Relaxed surfaces of SrSnAs2 (C2/c)

Miller indices refer to the conventional cell with roughly a = 11.3 Å, b = 11.2 Å, c = 14.8 Å, beta = 100.4°. A slab's termination, or an adsorbate's site, needn't be the most stable one. Unless it was free, the lattice is the bulk crystal's, which may come from another functional.

A (111) slab (32 As, 16 Sn and 16 Sr atoms), relaxed in r2SCAN+rVV10 with the first 24 atoms held:
64
Lattice="8.0086 0 0 2.0198 17.5531 0 0 0 27.729" pbc="T T F"
As 8.391 12.909 11.819
Sr 7.635 9.831 11.918
As 1.991 16.527 11.889
As 5.845 16.525 12.019
As 1.974 2.366 12.289
Sr 3.535 13.793 12.333
As 1.636 7.288 12.694
As 4.56 10.871 12.675
As 6.132 7.096 12.85
Sr 3.799 4.833 13.087
Sr 7.813 4.284 13.41
Sn 3.908 8.454 13.385
Sn 7.779 13.132 14.344
Sr 3.874 17.303 14.319
Sr 7.888 16.753 14.642
As 5.555 14.491 14.879
As 2.042 14.298 15.035
As 7.127 10.715 15.054
As 7.693 1.667 15.44
Sr 8.151 7.793 15.396
As 5.842 5.062 15.71
As 1.687 5.06 15.84
Sr 4.051 11.755 15.811
As 3.295 8.677 15.91
Sn 7.882 17.529 7.515
As 3.719 1.363 8.298
As 8.079 1.193 8.379
As 7.218 15.131 8.416
Sr 5.924 3.57 8.647
Sr 8.497 12.292 8.786
As 6.111 9.651 9.026
As 7.876 5.881 9.143
Sr 1.863 3.611 9.221
As 1.791 9.609 9.166
Sr 4.171 16.242 9.185
As 3.505 13.214 9.254
As 3.935 5.708 9.703
Sn 1.872 7.23 10.091
Sn 3.963 10.807 10.089
Sn 5.943 7.278 10.173
Sn 3.974 1.283 10.93
Sn 7.895 15.319 10.923
Sn 7.872 1.341 11
As 5.866 2.849 11.667
As 3.801 1.184 16.062
Sn 1.795 2.692 16.729
Sn 5.693 2.75 16.799
Sn 3.792 6.267 16.806
Sn 7.723 10.779 17.64
Sn 5.744 14.308 17.556
Sn 1.806 14.356 17.638
As 7.752 15.878 18.026
Sr 7.804 0.423 18.508
Sr 7.515 5.344 18.544
As 8.181 8.373 18.475
As 1.887 11.977 18.563
As 3.811 15.706 18.586
As 5.575 11.935 18.703
Sr 3.19 9.294 18.943
Sr 3.743 0.464 19.082
As 4.468 6.455 19.313
As 5.947 2.67 19.431
As 1.588 2.84 19.35
Sn 3.805 4.057 20.214

A (11-1) slab (32 As, 16 Sn and 16 Sr atoms), relaxed in r2SCAN+rVV10 with the first 25 atoms held:
64
Lattice="8.0086 0 0 1.7787 15.7539 0 0 0 29.8287" pbc="T T F"
Sr 1.636 1.899 12.435
As 6.492 0.987 12.899
Sr 3.799 10.31 12.997
As 3.656 4.417 13.228
As 8.152 4.443 13.475
As 5.902 7.826 13.53
Sr 7.813 10.283 13.634
Sn 3.783 14.171 13.801
Sn 5.88 3.231 14.081
As 5.842 12.638 14.227
As 1.687 12.747 14.3
As 1.974 8.302 14.638
Sn 3.945 6.596 14.726
Sn 7.917 6.697 14.754
As 2.661 0.602 15.075
Sr 7.515 15.156 15.539
Sr 2.152 3.717 16.033
As 5.227 2.517 16.496
Sn 1.75 12.177 16.818
Sn 5.722 12.277 16.845
As 7.693 10.571 16.934
As 7.98 6.127 17.272
As 3.825 6.235 17.344
Sn 3.787 15.643 17.491
Sn 5.884 4.703 17.771
As 5.491 14.217 7.829
Sr 7.615 12.066 8.426
As 7.53 15.129 8.835
Sr 2.332 1.038 8.935
Sn 6.03 9.244 9.574
As 8.099 3.052 9.687
Sn 1.983 9.044 9.886
Sn 4.371 12.908 9.92
As 2.071 11.609 10.266
Sn 6.015 1.685 10.361
As 3.879 3.178 10.482
Sr 1.856 5.46 10.77
As 4.081 7.868 10.775
As 7.91 7.996 11.034
As 6.208 11.507 11.15
Sr 6.038 5.337 11.165
As 3.296 14.821 11.31
Sr 8.209 13.945 11.744
As 3.803 10.868 17.793
Sr 1.834 8.571 17.951
As 9.436 14.618 17.986
As 5.933 14.461 18.407
Sr 5.959 8.267 18.832
As 2.252 2.022 18.894
Sr 5.454 1.294 19.475
Sr 1.332 4.706 19.945
As 3.42 6.877 19.969
Sr 7.486 12.303 20.1
As 6.339 4.115 20.277
Sr 3.463 12.505 20.438
As 9.348 14.856 20.399
As 1.419 10.162 20.767
As 5.566 14.734 20.865
Sn 1.691 0.665 21.16
As 5.505 10.328 21.205
As 7.181 6.273 21.493
Sn 3.423 8.826 21.833
Sn 4.667 5.455 21.937
Sn 7.521 8.941 22.175

A (001) slab (16 As, 8 Sn and 8 Sr atoms), relaxed in r2SCAN+rVV10:
32
Lattice="8.0086 0 0 -0.1205 8.0077 0 0 0 28.7141" pbc="T T F"
As 5.008 5.265 7.568
As 1.028 6.268 7.567
Sr 1.115 1.278 8.811
Sn 6.981 5.897 9.111
Sn 3.044 5.83 9.158
Sr 5.113 2.412 9.253
As 7.109 0.045 10.641
As 3.125 0.091 10.584
As 2.681 3.668 10.724
As 7.175 4.018 10.94
Sn 4.872 4.045 12.242
Sn 4.968 7.989 12.27
Sr 1.238 6.044 12.37
Sr 0.646 1.992 12.703
As 5.545 2.06 13.805
As 4.213 5.998 13.804
As 1.776 3.88 14.91
As 0.444 7.819 14.909
Sr 5.343 7.887 16.011
Sr 4.751 3.835 16.344
Sn 1.021 1.89 16.444
Sn 1.117 5.834 16.472
As 6.822 5.861 17.774
As 3.307 6.21 17.99
As 2.985 1.78 18.13
As 7.009 1.826 18.073
Sr 0.876 7.466 19.461
Sn 2.945 4.049 19.556
Sn 7.016 3.982 19.603
Sr 4.995 0.593 19.903
As 4.961 3.611 21.147
As 0.981 4.614 21.146

A (11-2) slab (32 As, 16 Sn and 16 Sr atoms), relaxed in r2SCAN+rVV10 with the first 22 atoms held:
64
Lattice="8.0086 0 0 1.6582 20.2631 0 0 0 28.2777" pbc="T T F"
As 6.011 15.738 11.827
Sn 5.88 3.731 11.942
As 7.693 11.606 11.928
As 3.765 12.453 12.787
Sn 3.662 19.408 13.434
Sr 2.152 4.894 13.584
Sr 1.854 10.126 13.584
As 2.661 1.645 13.825
As 7.98 7.59 13.861
As 3.825 7.717 13.889
Sr 3.678 15.52 14.091
Sr 5.868 10.333 14.187
As 5.721 18.136 14.389
As 1.566 18.263 14.417
As 5.227 3.945 14.452
Sr 5.736 0.696 14.694
Sr 7.692 15.727 14.694
Sn 5.884 6.445 14.844
As 5.781 13.4 15.491
Sn 2.008 1.859 16.335
As 1.853 14.247 16.349
As 3.535 10.115 16.451
Sn 3.912 13.929 7.636
As 4.518 16.43 8.014
As 1.744 12.778 8.619
As 5.898 12.592 8.707
Sr 7.485 15.197 8.943
Sr 7.879 10.281 9.127
Sr 3.857 10.659 9.864
As 5.818 8.252 10.063
Sn 3.825 16.589 10.5
As 1.893 8.551 10.557
As 3.66 4.502 10.683
As 8.114 4.667 10.901
As 3.265 19.1 10.858
Sr 1.372 1.916 10.994
Sn 1.707 13.162 11.231
Sn 3.896 7.028 11.297
Sn 7.823 7.177 11.311
Sn 5.775 13.222 11.291
As 1.538 15.726 11.54
As 6.351 1.224 11.599
Sr 8.057 18.549 11.729
Sr 1.489 7.304 16.549
As 1.537 4.365 16.678
As 8.008 10.127 16.737
Sn 3.772 12.631 16.987
Sn 7.839 12.69 17.047
Sn 1.723 18.676 16.967
Sn 5.65 18.825 16.98
Sr 6.516 3.674 17.283
As 7.782 0.922 17.377
As 6.281 6.753 17.42
As 4.228 1.087 17.595
As 7.653 17.302 17.721
Sn 5.722 9.264 17.778
As 3.728 17.6 18.215
Sr 5.689 15.194 18.414
Sr 1.668 15.572 19.151
Sr 2.062 10.656 19.334
As 3.649 13.261 19.57
As 7.802 13.074 19.658
As 5.028 9.423 20.264
Sn 5.634 11.924 20.642

A (10-1) slab (48 As, 24 Sn and 24 Sr atoms), relaxed in r2SCAN+rVV10 with the first 32 atoms held:
96
Lattice="11.2404 0 0 0 16.941 0 0 0 29.3351" pbc="T T F"
Sn 6.324 6.732 12.587
Sn 10.537 15.203 12.587
As 1.087 0.182 13.014
As 6.165 0.182 13.014
As 4.533 8.653 13.014
As 10.695 8.653 13.014
Sn 10.537 2.103 13.442
Sn 6.324 10.574 13.442
As 0.265 4.414 14.167
As 5.355 12.885 14.167
Sr 1.896 7.055 14.255
Sr 3.724 15.525 14.255
Sr 6.117 3.225 14.698
Sr 10.744 11.696 14.698
As 7.253 6.308 14.98
Sn 9.156 8.1 15.013
As 9.608 14.779 14.98
Sn 7.704 16.57 15.013
As 3.384 1.499 15.337
As 2.237 9.969 15.337
As 9.004 1.811 15.578
As 7.857 10.282 15.578
Sn 2.084 3.681 15.902
As 3.988 5.472 15.935
Sn 3.536 12.151 15.902
As 1.632 13.943 15.935
Sr 0.497 0.085 16.217
Sr 5.123 8.555 16.217
Sr 9.344 4.726 16.66
As 10.975 7.366 16.749
Sr 7.516 13.196 16.66
As 5.885 15.837 16.749
Sn 0.089 3.544 8.301
As 10.112 5.816 8.266
Sn 5.531 12.015 8.301
As 6.749 14.287 8.266
Sn 0.848 7.565 8.41
Sn 4.773 16.035 8.41
As 6.052 6.615 8.637
As 10.808 15.085 8.637
As 5.941 1.384 9.122
As 2.558 3.326 9.08
As 10.92 9.854 9.122
As 3.062 11.797 9.08
Sr 7.497 3.978 9.24
Sr 9.363 12.448 9.24
Sr 0.705 0.663 9.893
Sr 4.916 9.133 9.893
Sn 3.936 5.407 9.995
Sn 1.685 13.878 9.995
As 7.799 6.87 10.415
As 9.061 15.341 10.415
As 2.232 7.261 10.727
As 3.388 15.731 10.727
Sn 7.701 0.708 10.879
Sn 9.159 9.178 10.879
As 9.587 2.574 11.066
As 7.273 11.045 11.066
Sr 10.784 5.656 11.365
Sr 6.076 14.127 11.365
Sr 3.869 1.812 11.551
Sr 1.751 10.282 11.551
As 5.305 4.437 11.99
As 0.315 12.908 11.99
Sn 4.724 1.115 17.539
Sn 0.896 9.586 17.539
As 6.508 3.006 17.907
As 0.499 3.135 17.855
As 10.352 11.476 17.907
As 5.121 11.605 17.855
Sn 4.92 5.049 18.313
Sn 0.7 13.52 18.313
As 6.786 6.855 18.598
As 10.074 15.325 18.598
Sr 8.834 1.142 18.875
Sr 8.026 9.612 18.875
Sr 0.474 6.074 19.652
Sr 5.146 14.545 19.652
As 3.551 0.728 19.907
As 2.07 9.199 19.907
Sn 1.913 2.824 19.988
Sn 3.707 11.294 19.988
As 9.24 3.887 20.199
As 7.62 12.357 20.199
As 3.536 4.908 20.562
As 2.084 13.379 20.562
Sr 4.787 7.861 20.784
Sr 0.834 16.332 20.784
Sr 5.945 2.651 20.928
Sr 10.915 11.122 20.928
Sn 8.154 6.33 20.985
As 9.885 8.204 21.007
Sn 8.707 14.801 20.985
As 6.975 16.675 21.007
As 10.909 2.562 21.443
As 5.952 11.032 21.443
